Relaxed point defects in Sc2Ge3Br12 (P-31m)

Each is one defect in a periodic cell, named by the atoms that it adds and removes. Nearby atoms may have rearranged, and its site needn't be the most stable one. Unless it was free, the lattice is the bulk crystal's, which may come from another functional.

Ga in place of one Ge atom (Br36GaGe8Sc6, charge -1), relaxed in r2SCAN+rVV10:
51
Lattice="10.1779 5.8762 0 0 11.7524 0 0 0 12.6498" pbc="T T T"
Sc 6.785 3.919 0.014
Sc 3.394 13.71 -0.001
Br 2.184 3.782 1.5
Br 5.803 5.884 1.507
Br 2.191 7.97 1.483
Br 8.97 7.968 1.498
Br 5.573 9.663 1.481
Br 2.418 11.745 1.485
Br 9.204 11.752 1.502
Br 5.576 13.836 1.507
Br 8.98 15.538 1.505
Br 1.202 1.8 4.598
Br 1.214 6.012 4.609
Br 7.744 9.778 4.6
Br 4.506 3.92 4.662
Br 7.924 5.879 4.663
Br 4.5 7.847 4.671
Br 1.151 9.789 4.673
Br 4.519 11.734 4.674
Br 7.925 13.689 4.66
Ge 3.344 1.979 6.322
Ge 3.355 5.854 6.325
Ge 10.175 5.913 6.318
Ge 6.822 7.849 6.322
Ge 3.387 9.786 6.282
Ga 10.175 9.79 6.322
Ge 6.816 11.719 6.318
Ge 10.169 13.661 6.329
Ge 6.781 15.662 6.362
Br 2.431 3.924 8.042
Br 5.662 5.853 7.975
Br 8.96 7.687 8.035
Br 2.263 7.826 7.984
Br 5.677 9.802 7.983
Br 2.249 11.776 7.981
Br 8.964 11.901 8.045
Br 5.659 13.72 7.963
Br 9.026 15.673 7.975
Br 1.209 2.093 11.148
Br 0.976 5.876 11.145
Br 4.604 7.96 11.139
Br 1.198 9.663 11.14
Br 7.995 9.659 11.145
Br 4.375 11.759 11.139
Br 4.606 3.786 11.162
Br 7.763 5.869 11.161
Br 7.986 13.847 11.165
Sc 0.001 3.918 12.648
Sc 0 7.834 12.647
Sc 6.786 7.834 12.646
Sc 3.393 9.793 12.631

Ga in place of one Ge atom (Br96GaGe23Sc16, charge +1), relaxed in r2SCAN+rVV10:
136
Lattice="-10.1779 -5.8762 -12.6498 -10.1779 -5.8762 12.6498 -16.9631 5.8762 0" pbc="T T T"
Br -18.165 -3.789 -11.136
Br -21.555 -2.079 -11.14
Br -24.733 0.001 -11.133
Br -19.234 -5.857 -7.977
Br -22.641 -3.888 -7.976
Br -15.792 -3.924 -7.972
Br -19.202 -1.95 -7.973
Br -12.447 -1.937 -7.963
Br -22.584 0.001 -7.963
Br -12.215 -5.877 -7.867
Br -9.149 -4.105 -7.863
Br -26.113 -1.768 -7.869
Ge -16.971 -5.877 -6.309
Ge -27.136 -3.979 -6.324
Ge -20.341 -3.931 -6.326
Ge -13.616 -3.886 -6.325
Ge -30.58 -1.989 -6.326
Ge -23.694 -1.99 -6.324
Ge -16.97 -1.947 -6.323
Ge -10.175 -1.899 -6.322
Ga -27.135 -0.002 -6.324
Ge -20.34 0 -6.339
Ge -23.692 1.989 -6.32
Br -11.197 -4.111 -4.781
Br -28.16 -1.774 -4.785
Br -25.095 -0.002 -4.78
Br -18.093 -7.825 -4.679
Br -21.489 -5.878 -4.678
Br -14.728 -5.877 -4.685
Br -31.632 -3.892 -4.679
Br -24.863 -3.94 -4.684
Br -18.11 -3.927 -4.676
Br -21.519 -1.953 -4.677
Br -14.671 -1.99 -4.673
Br -7.895 -1.933 -4.68
Br -18.077 -0.02 -4.672
Br -11.293 -0.036 -4.673
Br -21.513 1.946 -4.674
Br -19.152 -9.664 -1.504
Br -22.544 -7.961 -1.506
Br -15.769 -7.951 -1.501
Br -32.941 -5.874 -1.508
Br -26.15 -5.878 -1.508
Br -19.364 -5.879 -1.501
Br -12.585 -5.877 -1.515
Br -29.315 -3.769 -1.537
Br -22.545 -3.796 -1.508
Br -15.763 -3.796 -1.508
Br -8.974 -3.792 -1.511
Br -25.937 -2.085 -1.513
Br -19.152 -2.087 -1.512
Br -12.354 -2.108 -1.536
Br -5.585 -2.071 -1.5
Br -22.79 -0.001 -1.537
Br -15.971 0.001 -1.501
Br -9.186 0.001 -1.508
Br -19.151 2.086 -1.508
Br -12.37 2.082 -1.502
Br -15.759 3.792 -1.507
Sc -23.746 -9.792 0.006
Sc -16.963 -9.793 0.007
Sc -27.14 -7.834 0.002
Sc -20.357 -7.835 0.007
Sc -13.569 -7.835 -0.004
Sc -27.139 -3.917 -0.004
Sc -20.355 -3.918 0
Sc -13.57 -3.92 -0.003
Sc -6.786 -3.918 -0.002
Sc -23.749 -1.96 -0.004
Sc -16.964 -1.96 0.001
Sc -10.177 -1.96 -0.003
Sc -3.39 -1.958 0.004
Sc -16.963 1.96 0.005
Sc -10.176 1.96 0.001
Sc -13.57 3.921 0.005
Br -21.558 -9.668 1.515
Br -24.95 -7.956 1.51
Br -18.181 -7.983 1.539
Br -28.132 -5.873 1.504
Br -21.346 -5.873 1.51
Br -14.555 -5.878 1.51
Br -31.727 -3.801 1.503
Br -24.951 -3.791 1.508
Br -18.168 -3.792 1.513
Br -11.381 -3.792 1.509
Br -28.344 -2.088 1.506
Br -21.557 -2.079 1.501
Br -14.77 -2.082 1.504
Br -7.988 -2.085 1.51
Br -24.73 -0.002 1.509
Br -17.954 -0.001 1.51
Br -11.169 0 1.503
Br -4.35 0.001 1.539
Br -21.554 2.072 1.502
Br -14.786 2.108 1.538
Br -18.166 3.792 1.514
Br -15.858 -7.86 4.682
Br -26 -5.874 4.68
Br -19.236 -5.914 4.683
Br -12.436 -5.897 4.679
Br -29.396 -3.926 4.682
Br -22.621 -3.923 4.683
Br -15.842 -3.901 4.676
Br -9.029 -3.928 4.678
Br -26.004 -1.963 4.684
Br -19.242 -1.973 4.677
Br -12.436 -1.962 4.669
Br -5.619 -1.947 4.678
Br -22.609 -0.01 4.68
Br -15.841 0.034 4.675
Br -19.238 1.931 4.684
Ge -23.752 -5.865 6.316
Ge -16.953 -5.868 6.348
Ge -10.175 -5.876 6.326
Ge -27.131 -3.918 6.329
Ge -20.36 -3.9 6.331
Ge -13.562 -3.912 6.324
Ge -6.802 -3.928 6.325
Ge -23.75 -1.964 6.329
Ge -16.953 -1.977 6.324
Ge -10.181 -1.958 6.323
Ge -30.51 -1.948 6.327
Ge -20.36 -0.009 6.307
Ge -13.56 -0.012 6.337
Br -14.702 -5.867 7.973
Br -24.876 -3.916 7.984
Br -18.07 -3.904 7.977
Br -11.307 -3.913 7.969
Br -21.471 -1.977 7.979
Br -14.69 -1.953 7.97
Br -28.283 -1.948 7.974
Br -24.877 0.02 7.973
Br -18.075 0.038 7.971
Br -12.586 -5.874 11.143
Br -19.149 -2.084 11.139
Br -15.759 -3.797 11.151

Ga in place of one Ge atom (Br96GaGe23Sc16, atomic moments summing to 0.8 μB), relaxed in r2SCAN+rVV10:
136
Lattice="-10.1779 -5.8762 -12.6498 -10.1779 -5.8762 12.6498 -16.9631 5.8762 0" pbc="T T T"
Br -18.166 -3.794 -11.143
Br -21.558 -2.085 -11.142
Br -24.735 -0.001 -11.142
Br -19.219 -5.876 -7.974
Br -12.388 -5.879 -7.952
Br -9.069 -3.963 -7.952
Br -22.622 -3.919 -7.976
Br -15.826 -3.927 -7.977
Br -19.221 -1.959 -7.976
Br -12.437 -1.958 -7.978
Br -26.028 -1.923 -7.955
Br -22.611 -0.002 -7.976
Ge -16.958 -5.88 -6.325
Ge -27.139 -3.914 -6.324
Ge -20.356 -3.919 -6.325
Ge -13.559 -3.926 -6.325
Ge -30.522 -1.957 -6.325
Ge -23.751 -1.958 -6.325
Ge -16.956 -1.963 -6.325
Ge -10.176 -1.972 -6.325
Ga -27.134 -0.01 -6.325
Ge -20.354 -0.004 -6.326
Ge -13.567 -0.007 -6.326
Ge -23.755 1.951 -6.325
Br -18.09 -7.838 -4.674
Br -21.488 -5.881 -4.674
Br -14.702 -5.882 -4.674
Br -11.282 -3.965 -4.698
Br -31.654 -3.923 -4.673
Br -24.875 -3.926 -4.672
Br -18.091 -3.925 -4.675
Br -21.487 -1.957 -4.673
Br -14.692 -1.963 -4.673
Br -7.913 -1.962 -4.674
Br -28.245 -1.923 -4.696
Br -24.923 -0.006 -4.697
Br -18.095 -0.007 -4.676
Br -11.311 -0.013 -4.674
Br -21.488 1.946 -4.673
Br -19.152 -9.669 -1.507
Br -22.545 -7.961 -1.508
Br -15.761 -7.96 -1.507
Br -32.94 -5.876 -1.507
Br -26.153 -5.877 -1.506
Br -19.368 -5.877 -1.506
Br -12.583 -5.876 -1.508
Br -29.327 -3.787 -1.515
Br -22.545 -3.793 -1.508
Br -15.76 -3.792 -1.508
Br -8.975 -3.793 -1.508
Br -25.938 -2.083 -1.508
Br -19.152 -2.084 -1.508
Br -12.364 -2.09 -1.514
Br -5.582 -2.083 -1.507
Br -22.769 0 -1.513
Br -15.975 0 -1.506
Br -9.191 -0.001 -1.508
Br -19.152 2.083 -1.508
Br -12.368 2.083 -1.508
Br -15.76 3.791 -1.508
Sc -23.748 -9.794 0.001
Sc -16.963 -9.794 0.001
Sc -27.141 -7.835 0.001
Sc -20.356 -7.836 0.001
Sc -13.57 -7.835 -0.002
Sc -27.141 -3.917 -0.001
Sc -20.355 -3.918 -0.001
Sc -13.57 -3.918 -0.001
Sc -6.785 -3.917 0
Sc -23.749 -1.959 -0.001
Sc -16.963 -1.959 0.001
Sc -10.177 -1.96 -0.001
Sc -3.392 -1.96 0
Sc -16.963 1.959 0.001
Sc -10.178 1.958 -0.001
Sc -13.57 3.917 0.001
Br -21.558 -9.67 1.507
Br -24.951 -7.961 1.508
Br -18.17 -7.966 1.514
Br -28.128 -5.876 1.506
Br -21.343 -5.877 1.506
Br -14.556 -5.877 1.507
Br -31.735 -3.794 1.506
Br -24.951 -3.793 1.507
Br -18.166 -3.793 1.508
Br -11.381 -3.793 1.507
Br -28.344 -2.085 1.507
Br -21.558 -2.084 1.507
Br -14.772 -2.084 1.508
Br -7.988 -2.084 1.508
Br -24.733 -0.001 1.508
Br -17.95 -0.001 1.507
Br -11.165 -0.001 1.506
Br -4.371 -0.001 1.513
Br -21.558 2.082 1.507
Br -14.776 2.089 1.513
Br -18.166 3.792 1.508
Br -15.837 -7.836 4.671
Br -26.003 -5.878 4.673
Br -19.218 -5.885 4.673
Br -12.435 -5.879 4.676
Br -29.403 -3.921 4.674
Br -22.617 -3.922 4.674
Br -15.833 -3.92 4.675
Br -9.044 -3.921 4.676
Br -26.009 -1.957 4.673
Br -19.223 -1.959 4.674
Br -12.438 -1.957 4.674
Br -5.647 -1.954 4.672
Br -22.611 0 4.674
Br -15.825 0.005 4.674
Br -19.223 1.954 4.674
Ge -16.962 -5.882 6.324
Ge -27.14 -3.921 6.324
Ge -20.355 -3.924 6.324
Ge -13.57 -3.921 6.325
Ge -30.535 -1.964 6.325
Ge -23.746 -1.961 6.324
Ge -16.961 -1.958 6.325
Ge -10.175 -1.96 6.325
Ge -27.139 -0.003 6.325
Ge -20.352 -0.003 6.324
Ge -13.568 -0.003 6.326
Ge -23.743 1.958 6.325
Br -14.704 -5.882 7.975
Br -24.875 -3.927 7.975
Br -18.091 -3.925 7.974
Br -11.305 -3.926 7.976
Br -28.27 -1.962 7.974
Br -21.482 -1.963 7.974
Br -14.698 -1.961 7.976
Br -24.88 -0.004 7.974
Br -18.096 0.001 7.977
Br -12.585 -5.877 11.142
Br -15.76 -3.793 11.143
Br -19.152 -2.084 11.142
